Relaxed surfaces of Sb3Li7Cs2 (R3m)

Miller indices refer to the conventional cell with roughly a = 4.8 Å, c = 48.5 Å. A slab's termination, or an adsorbate's site, needn't be the most stable one. Unless it was free, the lattice is the bulk crystal's, which may come from another functional.

A (0001) slab (2 Cs, 7 Li and 3 Sb atoms), relaxed in r2SCAN+rVV10:
12
Lattice="4.8027 0 0 -2.4014 4.1593 0 0 0 29.3416" pbc="T T F"
Cs 0 0 8.123
Sb 0 2.773 10.573
Li 2.401 1.386 10.926
Li 0 0 11.796
Li 0 2.773 13.326
Sb 0 0 14.672
Li 2.401 1.386 14.672
Li 0 2.773 16.019
Li 0 0 17.548
Li 2.401 1.386 18.418
Sb 0 2.773 18.772
Cs 0 0 21.222

A (10-11) slab (6 Cs, 21 Li and 9 Sb atoms), relaxed in r2SCAN+rVV10 with the first 14 atoms held:
36
Lattice="4.8027 0 0 -2.4014 16.339 0 0 0 29.1287" pbc="T T F"
Li 0 0.235 12.334
Li 2.401 12.864 12.65
Cs 2.401 6.809 13.166
Li 2.401 3.202 13.473
Sb 2.401 0.355 13.715
Li 0 13.843 13.958
Cs 0 10.233 14.266
Sb 0 4.556 14.749
Li 0 1.806 14.983
Li 2.401 15.475 15.211
Sb 2.401 12.727 15.445
Li 2.401 4.296 16.163
Li 2.401 0.587 16.479
Li 0 13.217 16.794
Cs 0 5.741 8.142
Li 0 16.224 8.47
Sb 0 0.004 9.648
Cs 2.401 10.085 9.605
Li 0 2.685 9.74
Li 2.401 13.664 10.048
Sb 2.401 4.221 10.452
Li 2.401 1.463 10.957
Sb 0 12.36 11.156
Li 0 15.125 11.183
Li 0 4.207 11.997
Li 0 3.619 17.536
Cs 0 7.257 17.459
Sb 0 0.771 17.865
Li 2.401 14.209 17.996
Li 2.401 2.265 18.779
Sb 2.401 4.935 18.897
Cs 2.401 10.602 19.03
Li 0 15.837 19.019
Sb 0 13.271 19.606
Li 0 4.533 20.139
Li 2.401 14.03 20.714

A (10-14) slab (6 Cs, 21 Li and 9 Sb atoms), relaxed in r2SCAN+rVV10 with the first 15 atoms held:
36
Lattice="4.8027 0 0 0 17.1987 0 0 0 30.169" pbc="T T F"
Li 0 0.893 12.904
Sb 2.401 13.767 12.913
Li 2.401 4.048 13.294
Li 0 14.568 14.105
Sb 2.401 1.343 14.216
Sb 0 5.67 14.207
Li 0 3.057 15.096
Li 2.401 15.833 15.138
Li 2.401 5.758 15.641
Li 0 0.52 15.961
Cs 0 8.816 16.064
Cs 2.401 12.404 16.307
Li 2.401 2.235 16.841
Sb 0 15.108 16.85
Li 0 5.389 17.231
Cs 0 5.783 7.799
Li 2.401 16.9 9.212
Li 0 2.681 9.686
Sb 2.401 4.311 10.135
Sb 0 0.051 10.344
Li 2.401 1.784 11.276
Cs 0 11.362 11.536
Li 0 14.809 11.453
Li 0 4.598 11.649
Cs 2.401 7.509 12.08
Li 2.401 16.434 12.128
Li 2.401 15.791 18.108
Sb 0 2.712 18.17
Sb 2.401 7.027 18.172
Li 2.401 4.385 18.732
Li 0 17.116 18.978
Li 0 6.997 19.451
Li 2.401 1.7 19.595
Cs 0 13.709 20.58
Sb 2.401 16.516 20.777
Li 0 0.222 21.731

A (01-12) slab (6 Cs, 21 Li and 9 Sb atoms), relaxed in r2SCAN+rVV10 with the first 15 atoms held:
36
Lattice="4.8027 0 0 0 16.5145 0 0 0 29.3057" pbc="T T F"
Li 2.401 15.35 12.29
Cs 0 8.728 12.569
Li 2.401 2.505 12.915
Li 0 12.299 13.177
Sb 0 15.12 13.657
Li 0 1.422 14.137
Sb 2.401 10.846 14.336
Cs 0 4.991 14.745
Li 2.401 13.564 14.799
Li 2.401 16.207 15.249
Sb 2.401 2.413 15.712
Li 0 10.981 15.765
Li 0 14.651 16.39
Cs 2.401 8.029 16.669
Li 0 1.807 17.015
Cs 2.401 10.059 7.744
Li 0 16.017 8.469
Li 2.401 13.11 9.464
Sb 2.401 15.795 9.632
Cs 2.401 5.425 9.92
Sb 0 11.537 10.088
Li 2.401 1.901 10.271
Li 0 14.237 10.813
Li 0 0.373 11.263
Sb 0 3.135 11.462
Li 2.401 11.446 11.626
Li 2.401 11.577 17.2
Sb 2.401 14.372 17.76
Li 2.401 0.743 18.149
Sb 0 10.122 18.434
Li 0 12.804 18.562
Li 0 15.565 19.029
Cs 2.401 4.334 19.322
Li 2.401 10.392 19.694
Sb 0 1.58 19.803
Li 2.401 0.813 20.892

A (10-10) slab (18 Cs, 63 Li and 27 Sb atoms), relaxed in r2SCAN+rVV10 with the first 48 atoms held:
108
Lattice="4.8027 0 0 0 48.8401 0 0 0 31.6307" pbc="T T F"
Li 0 1.341 13.736
Sb 0 4.101 13.736
Cs 0 9.798 13.736
Li 0 13.421 13.736
Sb 0 16.282 13.736
Li 0 19.14 13.736
Cs 0 22.76 13.736
Li 0 28.836 13.736
Li 0 32.559 13.736
Li 0 36.282 13.736
Sb 0 44.743 13.736
Li 0 47.5 13.736
Li 2.401 -0.001 15.122
Li 2.401 3.722 15.122
Sb 2.401 12.183 15.122
Li 2.401 14.94 15.122
Li 2.401 17.621 15.122
Sb 2.401 20.381 15.122
Cs 2.401 26.078 15.122
Li 2.401 29.701 15.122
Sb 2.401 32.562 15.122
Li 2.401 35.42 15.122
Cs 2.401 39.04 15.122
Li 2.401 45.116 15.122
Sb 0 0.002 16.509
Li 0 2.86 16.509
Cs 0 6.479 16.509
Li 0 12.556 16.509
Li 0 16.279 16.509
Li 0 20.002 16.509
Sb 0 28.463 16.509
Li 0 31.22 16.509
Li 0 33.901 16.509
Sb 0 36.661 16.509
Cs 0 42.358 16.509
Li 0 45.981 16.509
Li 2.401 1.341 17.895
Sb 2.401 4.101 17.895
Cs 2.401 9.798 17.895
Li 2.401 13.421 17.895
Sb 2.401 16.282 17.895
Li 2.401 19.14 17.895
Cs 2.401 22.76 17.895
Li 2.401 28.836 17.895
Li 2.401 32.559 17.895
Li 2.401 36.282 17.895
Sb 2.401 44.743 17.895
Li 2.401 47.5 17.895
Li 0 16.254 8.515
Cs 2.401 22.113 8.63
Cs 2.401 10.296 8.761
Sb 2.401 16.28 9.704
Li 2.401 32.504 9.852
Li 2.401 13.603 9.95
Li 2.401 18.942 9.984
Cs 0 38.471 10.16
Cs 0 26.294 10.473
Sb 0 12.16 10.82
Sb 0 20.415 10.814
Sb 0 32.515 11.04
Li 0 14.936 11.118
Li 0 17.62 11.106
Li 0 0.003 11.154
Li 0 29.817 11.2
Li 0 35.187 11.268
Cs 2.401 6.075 11.747
Cs 2.401 42.658 11.892
Sb 2.401 28.435 12.204
Sb 2.401 36.629 12.204
Sb 2.401 -0.004 12.378
Li 2.401 12.321 12.35
Li 2.401 16.279 12.437
Li 2.401 20.267 12.351
Li 2.401 31.187 12.461
Li 2.401 33.867 12.457
Li 2.401 46.136 12.638
Li 2.401 2.688 12.659
Li 0 14.865 18.982
Li 0 17.696 18.978
Li 0 0.044 19.183
Li 0 29.717 19.18
Li 0 35.494 19.205
Li 0 3.913 19.319
Sb 0 12.185 19.298
Sb 0 20.37 19.284
Sb 0 32.624 19.292
Li 0 44.902 19.332
Cs 0 39.134 19.415
Cs 0 26.017 19.872
Li 2.401 31.251 20.337
Li 2.401 34.041 20.335
Li 2.401 2.912 20.547
Li 2.401 12.593 20.515
Li 2.401 19.991 20.516
Li 2.401 45.947 20.506
Sb 2.401 0.009 20.638
Sb 2.401 28.639 20.695
Sb 2.401 36.699 20.674
Cs 2.401 6.67 21.199
Cs 2.401 42.245 21.511
Li 0 47.483 21.585
Li 0 1.407 21.66
Li 0 29.281 21.871
Li 0 36.199 21.874
Sb 0 4.023 22.086
Sb 0 44.903 22.113
Li 2.401 45.749 23.203
Li 2.401 3.389 23.26

A (01-15) slab (6 Cs, 21 Li and 9 Sb atoms), relaxed in r2SCAN+rVV10 with the first 16 atoms held:
36
Lattice="4.8027 0 0 2.4014 17.6944 0 0 0 30.5823" pbc="T T F"
Li 4.803 8.46 13.28
Cs 4.803 15.509 13.268
Li 2.401 5.287 13.436
Sb 2.401 12.777 13.612
Sb 4.803 3.605 14.227
Sb 2.401 7.92 14.557
Li 4.803 11.885 14.739
Li 4.803 6.142 15.307
Li 2.401 3.405 15.649
Li 2.401 10.549 15.677
Cs 4.803 0.324 15.844
Li 4.803 8.608 16.357
Li 2.401 6.831 17.107
Cs 2.401 13.879 17.095
Li 4.803 3.657 17.263
Sb 4.803 11.147 17.438
Cs 4.803 4.158 7.77
Li 2.401 9.998 9.718
Li 4.803 6.997 9.966
Sb 2.401 5.319 10.255
Sb 4.803 9.559 10.819
Li 2.401 7.746 11.602
Li 4.803 4.907 11.759
Cs 2.401 1.977 11.879
Li 4.803 11.997 12.03
Li 2.401 10.207 12.639
Sb 2.401 1.933 18.071
Sb 4.803 6.242 18.394
Li 2.401 10.365 18.637
Li 2.401 4.537 18.824
Li 4.803 1.875 19.344
Li 4.803 8.971 19.412
Li 2.401 7.142 19.893
Sb 2.401 9.424 21.248
Cs 4.803 12.217 21.256
Li 4.803 8.462 22.122

A (20-25) slab (12 Cs, 42 Li and 18 Sb atoms), relaxed in r2SCAN+rVV10 with the first 35 atoms held:
72
Lattice="4.8027 0 0 -2.4014 33.2898 0 0 0 31.3936" pbc="T T F"
Cs 2.401 26.95 12.93
Li 2.401 13.147 13.033
Li 0 19.875 13.018
Li 0 32.268 13.215
Li 0 4.218 13.517
Sb 0 17.08 13.614
Sb 0 29.571 13.789
Sb 2.401 21.377 14.116
Li 0 14.281 14.209
Li 0 0.577 14.292
Cs 2.401 7.204 14.299
Li 2.401 18.678 14.691
Cs 0 10.738 14.964
Li 2.401 3.663 15.053
Li 2.401 30.225 15.067
Li 2.401 16.056 15.249
Sb 2.401 0.868 15.648
Li 0 21.295 15.551
Sb 2.401 13.359 15.823
Sb 0 5.166 16.15
Li 0 31.359 16.243
Li 0 17.655 16.326
Cs 2.401 24.282 16.333
Li 0 2.466 16.725
Cs 0 27.816 16.998
Li 0 14.013 17.101
Li 2.401 20.741 17.087
Li 2.401 33.134 17.283
Li 2.401 5.084 17.585
Sb 2.401 17.946 17.682
Sb 2.401 30.437 17.857
Sb 0 22.243 18.184
Li 2.401 15.147 18.277
Li 2.401 1.443 18.36
Cs 0 8.07 18.367
Cs 2.401 22.133 7.689
Li 0 15.955 8.504
Li 2.401 18.907 9.275
Cs 0 5.639 9.585
Sb 2.401 16.246 9.669
Sb 0 20.488 9.892
Cs 2.401 10.062 10.303
Li 2.401 13.638 10.359
Li 0 33.208 10.445
Li 0 17.837 10.746
Li 0 2.63 11.332
Li 0 15.22 11.312
Li 2.401 20.582 11.442
Sb 0 12.468 11.611
Sb 2.401 33.253 11.648
Sb 2.401 4.234 11.939
Cs 0 23.404 12.155
Li 2.401 16.823 12.332
Li 2.401 30.624 12.378
Li 2.401 1.613 12.813
Li 0 19.558 18.431
Li 0 16.84 19.009
Li 0 4.533 19.053
Li 0 30.965 19.19
Li 2.401 22.08 19.464
Cs 2.401 11.631 19.57
Sb 0 1.758 19.722
Sb 0 14.365 19.917
Sb 2.401 6.035 20.207
Li 2.401 32.187 20.213
Li 2.401 3.359 20.464
Li 2.401 0.595 21.028
Li 2.401 15.149 20.99
Cs 2.401 28.62 21.411
Li 0 5.856 21.488
Sb 0 31.38 21.925
Li 2.401 32.165 22.982

A (01-18) slab (8 Cs, 28 Li and 12 Sb atoms), relaxed in r2SCAN+rVV10 with the first 29 atoms held:
48
Lattice="4.8027 0 0 0 19.6992 0 0 0 34.7288" pbc="T T F"
Li 0 3.328 13.45
Li 2.401 1.292 13.74
Li 2.401 15.959 13.667
Sb 0 14.155 14.116
Li 0 19.102 14.131
Cs 0 10.623 15.065
Sb 2.401 3.573 15.294
Sb 2.401 18.324 15.278
Cs 0 6.319 15.488
Li 2.401 13.683 15.472
Li 0 16.434 15.669
Li 0 2.479 16.227
Li 2.401 0.986 16.887
Li 0 13.617 17.105
Li 0 18.649 17.178
Sb 2.401 11.813 17.553
Li 2.401 16.76 17.568
Cs 2.401 8.281 18.502
Sb 0 1.231 18.732
Sb 0 15.982 18.716
Cs 2.401 3.978 18.925
Li 0 11.342 18.909
Li 2.401 14.092 19.106
Li 2.401 0.137 19.664
Li 0 18.343 20.325
Li 2.401 11.275 20.542
Li 2.401 16.308 20.615
Sb 0 9.471 20.991
Li 0 14.418 21.006
Cs 0 15.981 7.897
Sb 2.401 16.601 10.568
Li 0 18.311 10.628
Li 2.401 1.445 10.808
Cs 2.401 12.925 11.533
Sb 0 0.996 11.924
Li 0 15.874 11.932
Li 2.401 18.702 12.376
Li 2.401 9.151 22.232
Sb 2.401 13.597 22.17
Sb 2.401 18.615 22.184
Li 0 11.856 22.258
Cs 0 1.729 22.416
Li 0 17.61 23.211
Li 2.401 16.088 23.669
Li 0 14.193 23.789
Sb 0 16.141 25.581
Cs 2.401 18.834 26.149
Li 2.401 14.981 26.18

A (02-21) slab (12 Cs, 42 Li and 18 Sb atoms), relaxed in r2SCAN+rVV10 with the first 33 atoms held:
72
Lattice="4.8027 0 0 -2.4014 32.5896 0 0 0 31.0826" pbc="T T F"
Sb 2.401 28.26 12.864
Li 2.401 31.015 12.981
Li 0 1.104 13.095
Sb 0 3.861 13.213
Cs 0 9.553 13.455
Li 0 13.173 13.609
Sb 0 16.032 13.731
Li 0 18.886 13.852
Cs 0 22.503 14.006
Li 0 28.574 14.265
Li 0 32.294 14.423
Li 2.401 3.423 14.582
Sb 2.401 11.877 14.942
Li 2.401 14.632 15.059
Li 2.401 17.31 15.173
Sb 2.401 20.067 15.29
Cs 2.401 25.759 15.533
Li 2.401 29.379 15.687
Sb 2.401 32.238 15.809
Li 0 2.503 15.93
Cs 0 6.12 16.084
Li 0 12.191 16.343
Li 0 15.911 16.501
Li 0 19.63 16.659
Sb 0 28.083 17.019
Li 0 30.838 17.137
Li 2.401 0.927 17.251
Sb 2.401 3.684 17.368
Cs 2.401 9.376 17.61
Li 2.401 12.996 17.765
Sb 2.401 15.855 17.886
Li 2.401 18.71 18.008
Cs 2.401 22.326 18.162
Cs 2.401 10.263 8.507
Li 0 16.235 8.514
Cs 2.401 22.075 8.878
Sb 2.401 16.2 9.703
Li 2.401 13.516 9.834
Li 2.401 18.848 10.098
Li 2.401 32.462 10.459
Sb 0 12.036 10.642
Sb 0 20.281 10.989
Cs 0 26.22 10.955
Li 0 14.798 11.055
Li 0 17.481 11.163
Cs 2.401 5.919 11.312
Sb 0 32.405 11.683
Li 0 29.692 11.822
Li 2.401 2.493 12.076
Li 2.401 12.133 12.178
Li 2.401 16.083 12.433
Li 2.401 20.071 12.517
Li 2.401 28.186 18.459
Li 2.401 32.147 18.483
Li 0 3.432 18.783
Li 0 14.393 18.912
Li 0 17.222 19.03
Sb 0 11.702 19.114
Sb 0 19.881 19.453
Li 0 29.171 19.689
Sb 0 32.065 19.934
Li 2.401 2.378 19.963
Li 2.401 12.059 20.347
Cs 0 25.412 20.448
Li 2.401 19.444 20.663
Cs 2.401 6.103 20.783
Li 2.401 30.651 20.841
Li 0 0.826 21.007
Sb 2.401 28.041 21.233
Sb 0 3.42 21.552
Li 0 28.783 22.382
Li 2.401 2.725 22.696

A (02-27) slab (12 Cs, 42 Li and 18 Sb atoms), relaxed in r2SCAN+rVV10 with the first 37 atoms held:
72
Lattice="4.8027 0 0 2.4014 33.9756 0 0 0 31.9169" pbc="T T F"
Li 4.803 27.544 12.981
Li 4.803 8.901 13.211
Li 2.401 24.863 13.628
Li 4.803 30.112 13.746
Li 2.401 15.604 13.762
Cs 4.803 1.457 13.885
Sb 4.803 11.644 14.028
Sb 2.401 7.319 14.186
Cs 4.803 21.823 14.169
Sb 4.803 32.757 14.535
Li 2.401 28.431 14.692
Li 4.803 14.382 14.844
Li 2.401 9.962 14.974
Li 4.803 25.295 15.204
Li 4.803 7.281 15.621
Li 2.401 12.53 15.739
Li 2.401 31.998 15.755
Cs 4.803 17.851 15.878
Sb 4.803 28.037 16.021
Cs 2.401 4.241 16.162
Sb 2.401 23.713 16.179
Sb 2.401 15.175 16.528
Li 4.803 10.849 16.685
Li 4.803 30.776 16.837
Li 2.401 26.355 16.967
Li 2.401 7.713 17.197
Li 4.803 23.675 17.614
Li 4.803 14.416 17.748
Li 2.401 28.924 17.732
Cs 2.401 0.269 17.871
Sb 2.401 10.455 18.014
Sb 4.803 6.131 18.172
Cs 2.401 20.635 18.155
Sb 2.401 31.569 18.521
Li 4.803 27.242 18.678
Li 2.401 13.194 18.83
Li 4.803 8.774 18.96
Cs 2.401 7.109 7.701
Li 4.803 13.178 9.028
Li 2.401 10.159 9.566
Cs 2.401 23.644 9.626
Sb 4.803 8.535 10.044
Sb 2.401 12.78 10.16
Li 4.803 29.567 10.899
Li 4.803 11.113 11.104
Li 2.401 15.311 11.073
Cs 2.401 18.842 11.126
Li 2.401 26.6 11.536
Li 2.401 8.305 11.581
Li 4.803 13.676 11.89
Cs 4.803 5.42 12.05
Sb 4.803 24.959 12.05
Sb 2.401 29.255 12.079
Sb 4.803 16.398 12.394
Li 2.401 11.995 12.77
Li 2.401 31.813 13.045
Li 2.401 24.101 19.111
Li 2.401 6.113 19.438
Li 4.803 11.515 19.379
Li 4.803 30.919 19.8
Sb 2.401 26.805 20.014
Sb 4.803 22.504 20.16
Cs 2.401 16.677 20.304
Sb 4.803 13.889 20.523
Li 4.803 25.153 20.621
Li 2.401 29.618 20.719
Li 2.401 22.619 21.442
Li 4.803 27.856 21.404
Li 2.401 13.056 21.547
Cs 2.401 33.051 22.205
Sb 4.803 30.277 22.497
Li 2.401 29.393 23.471

A (10-12) slab (18 Cs, 63 Li and 27 Sb atoms), relaxed in r2SCAN+rVV10 with the first 57 atoms held:
108
Lattice="4.8027 0 0 0 49.5434 0 0 0 32.0393" pbc="T T F"
Li 2.401 13.076 12.915
Li 0 4.134 13.032
Sb 0 37.537 12.968
Sb 2.401 45.737 12.978
Li 0 19.799 13.177
Cs 2.401 26.872 13.378
Li 0 34.816 13.432
Li 0 0.465 13.657
Sb 0 16.982 13.656
Cs 2.401 7.086 13.936
Li 0 32.174 13.882
Li 0 14.161 14.137
Sb 2.401 21.255 14.335
Sb 0 29.455 14.345
Li 0 46.338 14.282
Li 2.401 37.396 14.399
Li 2.401 3.517 14.543
Cs 0 10.59 14.745
Li 2.401 18.535 14.798
Sb 2.401 0.701 15.023
Li 2.401 33.727 15.024
Li 2.401 15.892 15.249
Cs 0 40.348 15.302
Li 2.401 47.423 15.504
Li 2.401 30.056 15.649
Sb 0 4.974 15.702
Sb 2.401 13.174 15.712
Li 0 21.114 15.765
Li 0 36.779 15.91
Cs 2.401 43.852 16.112
Li 0 2.253 16.165
Li 0 17.445 16.39
Sb 0 33.962 16.39
Li 0 49.154 16.615
Cs 2.401 24.066 16.669
Li 0 31.141 16.87
Li 0 13.775 17.016
Li 2.401 4.833 17.132
Sb 2.401 38.235 17.069
Sb 0 46.435 17.078
Li 2.401 20.498 17.277
Cs 0 27.57 17.479
Li 2.401 35.515 17.532
Li 2.401 1.163 17.757
Sb 2.401 17.681 17.757
Cs 0 7.784 18.036
Li 2.401 32.872 17.982
Li 2.401 14.86 18.237
Sb 0 21.954 18.435
Sb 2.401 30.154 18.445
Li 2.401 47.037 18.382
Li 0 38.095 18.499
Li 0 4.216 18.644
Cs 2.401 11.288 18.845
Li 0 19.233 18.899
Sb 0 1.399 19.123
Li 0 34.425 19.124
Cs 2.401 22.274 7.948
Li 0 16.094 8.5
Cs 0 5.751 9.173
Li 2.401 18.977 9.4
Sb 2.401 16.3 9.683
Li 2.401 49.358 9.829
Cs 2.401 10.095 10.074
Sb 0 20.529 10.08
Li 2.401 13.667 10.262
Cs 2.401 39.007 10.607
Li 0 2.662 10.769
Li 0 17.852 10.831
Sb 0 49.534 11
Li 0 33.029 11.118
Li 0 15.214 11.277
Sb 2.401 4.234 11.457
Sb 0 12.446 11.473
Cs 0 43.4 11.486
Li 2.401 20.566 11.631
Li 0 46.931 11.676
Li 2.401 1.562 12.187
Li 2.401 35.932 12.174
Sb 2.401 33.236 12.323
Li 2.401 16.773 12.368
Cs 0 23.358 12.45
Li 2.401 48.472 12.635
Li 2.401 30.573 12.982
Li 0 16.439 18.999
Li 0 48.078 19.493
Cs 2.401 41.12 19.565
Li 2.401 21.822 19.698
Sb 2.401 5.669 19.796
Sb 0 13.906 19.789
Li 0 30.628 19.797
Li 2.401 2.99 19.944
Li 2.401 37.492 19.925
Li 2.401 0.241 20.366
Sb 2.401 34.682 20.501
Cs 0 44.586 20.817
Li 2.401 31.803 20.871
Li 2.401 14.456 20.96
Li 0 5.517 21.087
Sb 0 38.914 21.184
Sb 2.401 47.287 21.185
Li 0 36.239 21.3
Li 0 33.462 21.755
Cs 2.401 28.186 21.916
Li 0 48.164 22.212
Sb 0 30.923 22.547
Li 2.401 38.603 22.455
Li 2.401 31.665 23.638

A (10-17) slab (8 Cs, 28 Li and 12 Sb atoms), relaxed in r2SCAN+rVV10 with the first 31 atoms held:
48
Lattice="4.8027 0 0 -2.4014 18.9532 0 0 0 34.7042" pbc="T T F"
Li 2.401 16.497 12.972
Li 0 18.513 13.385
Li 2.401 4.586 13.616
Li 0 1.419 13.89
Sb 0 6.362 14.172
Cs 2.401 13.385 14.827
Sb 0 16.144 14.797
Sb 2.401 2.132 15.079
Cs 0 9.825 15.335
Li 0 3.991 15.585
Li 2.401 6.746 15.557
Li 2.401 17.175 15.796
Li 0 18.627 16.545
Li 0 1.689 16.957
Li 0 6.716 17.189
Li 2.401 3.549 17.463
Sb 2.401 8.492 17.744
Cs 0 15.515 18.4
Sb 2.401 18.273 18.369
Sb 0 4.261 18.652
Cs 2.401 11.955 18.908
Li 0 8.876 19.129
Li 2.401 6.121 19.157
Li 2.401 0.351 19.369
Li 0 1.804 20.117
Li 2.401 3.819 20.53
Li 2.401 8.846 20.761
Li 0 5.679 21.035
Sb 0 10.621 21.317
Sb 2.401 1.45 21.942
Cs 2.401 17.645 21.972
Cs 0 4.922 7.86
Li 0 2.423 10.44
Li 0 18.535 10.449
Sb 2.401 4.133 10.484
Sb 2.401 18.918 11.589
Cs 2.401 7.747 11.665
Li 0 4.777 11.889
Li 2.401 1.926 12.16
Sb 2.401 6.436 22.242
Li 0 8.166 22.432
Li 2.401 10.867 22.578
Li 0 2.395 23.025
Li 2.401 3.87 23.593
Li 0 5.749 23.833
Sb 0 3.685 25.493
Cs 2.401 0.948 25.875
Li 2.401 4.794 26.183

A (01-11) slab (18 Cs, 63 Li and 27 Sb atoms), relaxed in r2SCAN+rVV10 with the first 53 atoms held:
108
Lattice="4.8027 0 0 -2.4014 49.0169 0 0 0 31.8915" pbc="T T F"
Cs 0 38.663 12.884
Cs 0 9.292 13.166
Sb 2.401 28.007 13.368
Li 0 44.718 13.4
Li 0 12.902 13.473
Li 2.401 30.755 13.602
Sb 0 15.753 13.716
Li 0 48.428 13.716
Li 2.401 33.426 13.83
Li 2.401 3.12 14.032
Li 0 18.6 13.958
Sb 2.401 36.176 14.064
Cs 0 22.207 14.266
Cs 2.401 41.852 14.547
Sb 2.401 11.551 14.75
Li 0 28.262 14.781
Li 2.401 45.462 14.855
Li 2.401 14.298 14.984
Li 0 31.971 15.097
Sb 2.401 48.313 15.097
Li 2.401 16.969 15.211
Li 0 2.144 15.34
Sb 2.401 19.719 15.445
Li 0 35.68 15.413
Cs 0 5.75 15.647
Cs 2.401 25.396 15.929
Sb 0 44.111 16.131
Li 0 11.805 16.163
Li 2.401 29.005 16.236
Li 0 46.859 16.365
Li 0 15.515 16.479
Sb 2.401 31.857 16.479
Li 2.401 0.512 16.592
Li 2.401 34.704 16.721
Sb 2.401 3.262 16.827
Li 0 19.224 16.794
Cs 2.401 38.311 17.028
Cs 2.401 8.939 17.31
Sb 0 27.654 17.512
Li 2.401 44.365 17.544
Li 2.401 12.549 17.617
Li 0 30.402 17.746
Sb 2.401 15.4 17.86
Li 2.401 48.075 17.86
Li 0 33.073 17.974
Li 2.401 18.247 18.103
Li 0 2.767 18.176
Sb 0 35.823 18.208
Cs 2.401 21.854 18.41
Cs 0 41.499 18.691
Sb 0 11.198 18.894
Li 2.401 27.909 18.925
Li 0 45.109 18.999
Cs 2.401 10.23 8.239
Li 0 16.188 8.514
Cs 2.401 22.003 9.132
Li 2.401 13.406 9.721
Sb 2.401 16.091 9.698
Cs 0 42.703 9.736
Li 2.401 48.835 9.855
Li 2.401 18.721 10.206
Sb 0 11.89 10.46
Cs 2.401 5.788 10.801
Li 0 14.635 10.987
Li 0 45.975 11.004
Sb 0 48.661 11.029
Li 2.401 32.314 11.145
Li 0 17.31 11.215
Sb 0 20.114 11.158
Li 2.401 2.308 11.449
Cs 0 26.073 11.355
Sb 2.401 44.469 11.845
Li 2.401 11.92 11.999
Li 2.401 47.213 12.317
Li 2.401 15.859 12.422
Li 0 29.501 12.391
Sb 0 32.226 12.37
Sb 0 3.63 12.53
Li 0 0.867 12.576
Li 2.401 19.839 12.675
Li 0 34.935 12.799
Li 0 13.896 18.82
Li 0 16.717 19.06
Li 2.401 31.688 19.151
Sb 0 47.925 19.248
Li 2.401 1.817 19.399
Sb 0 19.355 19.592
Li 2.401 35.531 19.614
Li 2.401 11.496 20.15
Li 2.401 46.43 20.197
Cs 2.401 5.482 20.259
Li 0 28.668 20.252
Sb 2.401 43.737 20.29
Li 0 0.204 20.409
Sb 0 31.546 20.589
Cs 0 24.931 20.681
Li 2.401 18.874 20.786
Li 0 34.439 20.756
Sb 0 2.785 20.974
Li 2.401 30.108 21.471
Li 0 44.058 21.539
Sb 2.401 27.483 21.699
Li 2.401 32.856 21.72
Cs 0 38.132 21.721
Li 2.401 2.121 22.12
Sb 2.401 35.421 22.379
Li 0 28.099 22.915
Li 0 34.692 23.496

A (2 0 -2 11) slab (12 Cs, 42 Li and 18 Sb atoms), relaxed in r2SCAN+rVV10 with the first 43 atoms held:
72
Lattice="4.8027 0 0 -2.4014 35.9547 0 0 0 32.6353" pbc="T T F"
Li 0 1.175 13.45
Li 2.401 4.354 13.492
Li 0 20.662 13.508
Cs 2.401 30.085 13.688
Li 2.401 23.406 13.754
Cs 0 26.491 13.84
Sb 0 32.832 13.932
Li 2.401 16.27 14.034
Sb 0 6.066 14.221
Li 0 18.234 14.645
Sb 2.401 1.766 14.704
Li 2.401 33.759 15.029
Li 2.401 20.035 15.333
Li 0 3.566 15.392
Li 0 23.213 15.375
Li 2.401 6.311 15.637
Cs 2.401 12.989 15.571
Cs 0 9.396 15.723
Sb 0 15.737 15.815
Li 0 35.13 15.918
Sb 2.401 24.925 16.104
Li 0 1.139 16.529
Sb 0 20.626 16.587
Li 2.401 16.663 16.912
Li 2.401 2.94 17.216
Li 0 6.118 17.259
Li 2.401 22.426 17.275
Li 0 25.17 17.521
Cs 0 31.849 17.454
Cs 2.401 28.256 17.606
Sb 2.401 34.596 17.698
Li 0 18.034 17.801
Sb 2.401 7.83 17.988
Li 2.401 19.999 18.412
Sb 0 3.53 18.471
Li 0 35.523 18.795
Li 0 21.799 19.1
Li 2.401 24.978 19.142
Li 2.401 5.331 19.158
Cs 0 14.754 19.338
Li 0 8.075 19.404
Sb 2.401 17.501 19.582
Li 0 0.939 19.684
Cs 0 5.26 7.785
Cs 2.401 24.328 9.782
Li 0 35.491 9.934
Li 0 2.553 10.111
Sb 2.401 4.247 10.326
Sb 0 0.006 11.023
Li 2.401 1.85 11.747
Li 0 18.372 11.738
Li 0 4.735 11.79
Cs 2.401 7.701 11.877
Li 2.401 21.374 11.901
Sb 0 23.088 12.224
Li 2.401 33.561 12.322
Sb 2.401 18.818 12.868
Li 0 35.371 12.865
Sb 0 26.731 19.883
Li 2.401 2.67 19.992
Sb 2.401 22.441 20.365
Li 0 18.336 20.748
Li 0 24.159 20.727
Li 2.401 26.839 21.157
Sb 2.401 0.469 21.463
Li 2.401 19.756 21.468
Cs 2.401 33.603 21.485
Li 0 21.607 21.89
Li 0 1.393 22.382
Sb 0 19.382 23.329
Cs 2.401 16.621 23.445
Li 2.401 20.404 24.139
